Relaxed surfaces of Nd4Si2O7S3 (I41/amd)

Miller indices refer to the conventional cell with roughly a = 12.0 Å, c = 14.2 Å. A slab's termination, or an adsorbate's site, needn't be the most stable one. Unless it was free, the lattice is the bulk crystal's, which may come from another functional.

A (310) slab (48 Nd, 84 O, 36 S and 24 Si atoms), relaxed in r2SCAN with the first 76 atoms held:
192
Lattice="14.1724 0 0 -7.0862 18.9358 0 0 0 26.7859" pbc="T T F"
S 0 3.224 11.296
O 2.93 14.188 11.298
Nd 12.866 0.048 11.356
O 6.473 4.581 11.368
O 4.62 9.204 11.411
Nd 2.236 9.325 11.452
Nd -2.236 9.611 11.547
O 9.552 9.732 11.587
O 7.699 14.355 11.631
Nd 1.307 18.888 11.643
O 11.242 4.747 11.701
S 0 15.712 11.703
Nd -5.315 16.69 11.742
O -1.077 18.848 11.763
Nd 8.858 4.03 11.851
Si -2.165 6.157 11.964
Si 8.464 10.897 11.976
S 10.629 1.69 12.063
O -2.93 17.174 12.293
O 6.473 7.776 12.433
S -1.772 12.308 12.446
O 1.486 12.308 12.446
S 5.315 12.308 12.446
O 9.143 12.308 12.446
O 6.473 16.841 12.46
O 11.242 7.443 12.599
S 3.543 3.991 12.83
Si 8.464 13.72 12.917
Si -2.165 18.459 12.928
Nd 1.772 1.651 13.041
O -1.077 5.769 13.129
O 4.156 0.933 13.191
Nd 1.307 5.729 13.25
Nd 8.858 7.926 13.15
S 0 8.904 13.19
O 7.699 10.261 13.261
O -4.62 14.885 13.305
Nd -2.236 15.005 13.345
Nd 2.236 15.292 13.441
O 13.56 1.1 13.525
Nd 5.779 5.633 13.536
O 4.62 15.413 13.481
S 7.086 2.457 13.596
Nd 12.401 3.435 13.636
O 2.93 10.428 13.595
O 8.163 5.593 13.657
Nd 5.315 9.711 13.745
Si 2.165 11.838 13.858
Si 5.708 16.578 13.869
S 3.543 7.371 13.956
O 10.017 3.919 14.187
O 7.699 13.457 14.326
S -5.315 17.989 14.34
O -1.486 17.989 14.34
S 1.772 17.989 14.34
O 5.029 17.989 14.34
O 0.613 3.586 14.353
O 2.93 13.123 14.493
S -3.543 9.671 14.723
Si 12.795 0.465 14.81
Si 9.251 5.204 14.822
Nd -1.772 7.331 14.935
O 1.077 11.449 15.022
Nd 5.315 13.607 15.044
O 10.017 6.614 15.085
Nd -1.307 11.409 15.143
S 0 14.585 15.083
O 11.706 1.63 15.199
Nd 9.323 1.75 15.239
O 6.473 15.942 15.155
Nd 4.85 2.037 15.334
O 2.466 2.158 15.375
O 0.613 6.781 15.418
Nd 8.393 11.314 15.43
S 7.086 8.138 15.49
O -2.93 16.109 15.488
O 3.697 12.555 7.439
S -0.841 18.65 7.403
O 2.126 17.285 7.731
O 7.876 3.055 7.83
S 0.272 4.606 7.882
O -1.246 7.566 7.996
Nd 8.656 5.114 8.171
Si 4.488 13.625 8.249
Nd 4.39 17.541 8.239
Nd 0.853 7.22 8.313
Nd 1.854 11.31 8.258
Si 1.008 18.39 8.25
S 3.23 9.104 8.385
O 10.988 5.821 8.51
O 3.88 15.04 8.517
O 9.034 0.772 8.625
O 6.575 5.496 8.731
S -3.826 11.693 8.699
S 12.388 1.028 8.792
O 1.786 1.368 8.798
O -0.703 15.116 8.815
Si 8.521 2.275 9.057
Si -2.351 7.115 9.055
O 5.76 13.15 9.084
S 6.864 16.226 9.213
Nd 8.922 9.227 9.422
Nd 1.457 15.524 9.354
O 9.679 3.402 9.522
Nd 2.226 3.483 9.525
Nd 12.103 3.839 9.51
O -3.127 8.464 9.555
Nd 8.414 13.456 9.557
O 4.542 4.041 9.732
S -0.117 10.141 9.682
O 0.627 17.739 9.729
O 1.1 13.107 9.795
Nd -1.422 13.22 9.761
Nd -1.786 17.146 9.789
O 6.578 8.858 9.865
O -3.986 18.046 9.873
Si 2.254 0.477 10.035
Si 5.678 5.183 10.014
Nd 5.329 10.877 10.01
S -3.565 14.876 10.325
O 2.995 11.557 10.356
O 7.677 2.039 10.453
O -1.581 6.567 10.471
O 5.057 6.628 10.547
O 7.723 11.239 10.542
S 8.781 6.644 10.577
S 1.83 6.646 10.715
O 3.081 1.635 10.907
S 3.571 17.204 10.879
Si 5.745 8.012 10.996
Si 2.144 12.801 11.03
O 1.084 0.031 11.183
Nd 5.3 14.917 11.182
Nd 5.323 2.339 11.322
Nd 1.763 9.022 15.464
O 6.002 11.33 15.603
Nd -5.3 15.38 15.603
Si 1.341 3.349 15.789
Si -2.144 17.496 15.755
O 4.005 9.726 15.879
S -3.571 13.093 15.907
S 5.257 4.715 16.071
O 13.535 0.122 16.243
S -1.695 4.717 16.209
O 2.029 4.734 16.239
O 8.667 4.795 16.315
O -0.591 9.322 16.332
O -2.995 18.741 16.43
S 3.565 15.422 16.461
Nd 1.757 0.485 16.776
Si 1.408 6.178 16.772
Si 4.832 10.884 16.751
O 0.509 2.504 16.921
O 3.986 12.252 16.913
Nd 1.786 13.152 16.997
Nd 1.422 17.077 17.025
O -1.1 17.191 16.991
S 7.203 1.22 17.103
O 2.544 7.32 17.054
O -0.627 12.558 17.057
O 10.213 2.898 17.231
Nd 5.758 16.842 17.229
Nd 9.156 7.522 17.276
Nd 4.86 7.878 17.261
O -2.593 7.96 17.264
Nd 12.336 2.135 17.364
Nd -1.457 14.773 17.431
S 7.309 14.071 17.573
Si 9.437 4.247 17.731
Si -1.435 9.086 17.729
O -5.76 17.147 17.702
O 5.3 9.993 17.987
S 8.871 10.333 17.994
O 0.703 15.182 17.97
O 0.511 5.866 18.055
S 3.826 18.604 18.087
O -1.948 10.589 18.161
O 10.271 5.541 18.276
O -3.88 15.257 18.268
S 3.856 2.257 18.401
Nd 5.232 0.052 18.528
Nd 6.233 4.142 18.473
Si -1.008 11.907 18.535
Nd -4.39 12.757 18.547
Si -4.488 16.673 18.537
Nd -1.57 6.248 18.615
O 8.333 3.795 18.79
S 6.814 6.755 18.904
O -0.789 8.307 18.956
O -2.126 13.012 19.055
O -3.697 17.742 19.346
S 0.841 11.647 19.383
